Relaxed crystal structures

Mn3Ta7O20 (Cmmm), relaxed in r2SCAN:
{"group": "Cmmm", "cell": {"a": 6.72, "b": 6.773, "c": 15.5}, "sites": [["Mn", "2a", 0, 0, 0], ["Mn", "4l", 0, 0.5, 0.2998], ["Ta", "4l", 0, 0.5, 0.1006], ["Ta", "4k", 0, 0, 0.199], ["Ta", "4k", 0, 0, 0.3984], ["Ta", "2c", 0.5, 0, 0.5], ["O", "4g", 0.3133, 0, 0], ["O", "8n", 0, 0.2063, 0.1086], ["O", "8o", 0.2943, 0, 0.1919], ["O", "8n", 0, 0.1871, 0.3003], ["O", "8o", 0.2949, 0, 0.4085], ["O", "4j", 0, 0.2009, 0.5]]}

MnTa3O6 (C2/m), relaxed in r2SCAN:
{"group": "C2/m", "cell": {"a": 9.624, "b": 10.102, "c": 6.49, "beta": 132.29}, "sites": [["Mn", "4i", 0.036, 0, 0.2789], ["Ta", "4i", 0.4993, 0, 0.1981], ["Ta", "8j", 0.2246, 0.2815, 0.2219], ["O", "4g", 0, 0.1561, 0], ["O", "4h", 0, 0.1466, 0.5], ["O", "8j", 0.1871, 0.3607, 0.9029], ["O", "8j", 0.1979, 0.3647, 0.4798]]}

MnTi3O6 (R3), relaxed in r2SCAN:
{"group": "R3", "cell": {"a": 5.118, "c": 13.902}, "sites": [["Mn", "3a", 0, 0, 0.36], ["Ti", "3a", 0, 0, 0.1532], ["Ti", "3a", 0, 0, 0.6514], ["Ti", "3a", 0, 0, 0.8517], ["O", "9b", 0.3142, -0.0046, 0.2476], ["O", "9b", 0.687, 0.9721, 0.7522]]}

MnTi3O6 (P1), relaxed in r2SCAN+U:
{"group": "P1", "cell": {"a": 5.159, "b": 5.162, "c": 5.509, "alpha": 63.23, "beta": 63, "gamma": 60.2}, "sites": [["Mn", "1a", 0, 0, 0], ["Ti", "1a", 0.2854, 0.2959, 0.1347], ["Ti", "1a", 0.4774, 0.5075, 0.525], ["Ti", "1a", 0.7906, 0.7929, 0.6322], ["O", "1a", 0.0867, 0.4113, 0.8375], ["O", "1a", 0.2032, 0.8794, 0.3393], ["O", "1a", 0.4072, 0.6763, 0.8225], ["O", "1a", 0.5499, 0.217, 0.3489], ["O", "1a", 0.6743, 0.0865, 0.8225], ["O", "1a", 0.863, 0.578, 0.3552]]}

MnTaO3 (R-3), relaxed in r2SCAN:
{"group": "R-3", "cell": {"a": 5.329, "c": 14.143}, "sites": [["Mn", "6c", 0, 0, 0.3542], ["Ta", "6c", 0, 0, 0.1547], ["O", "18f", 0.3208, 0.0152, 0.2451]]}

MnTi3O6 (R-3), relaxed in r2SCAN:
{"group": "R-3", "cell": {"a": 5.101, "c": 28.091}, "sites": [["Mn", "6c", 0, 0, 0.3205], ["Ti", "6c", 0, 0, 0.4247], ["Ti", "6c", 0, 0, 0.0764], ["Ti", "6c", 0, 0, 0.1727], ["O", "18f", 0.6839, 0.9963, 0.1258], ["O", "18f", 0.3152, 0.0221, 0.3789]]}

MnTi3O6 (I41/amd), relaxed in r2SCAN:
{"group": "I4_1/amd", "origin": 2, "cell": {"a": 5.983, "c": 25.863}, "sites": [["Mn", "8e", 0, 0.25, 0.2071], ["Ti", "8c", 0, 0, 0], ["Ti", "16h", 0, 0.9845, 0.3353], ["O", "16h", 0, 0.9829, 0.2553], ["O", "16h", 0, 0.0261, 0.0754], ["O", "16h", 0, 0.0253, 0.4116]]}
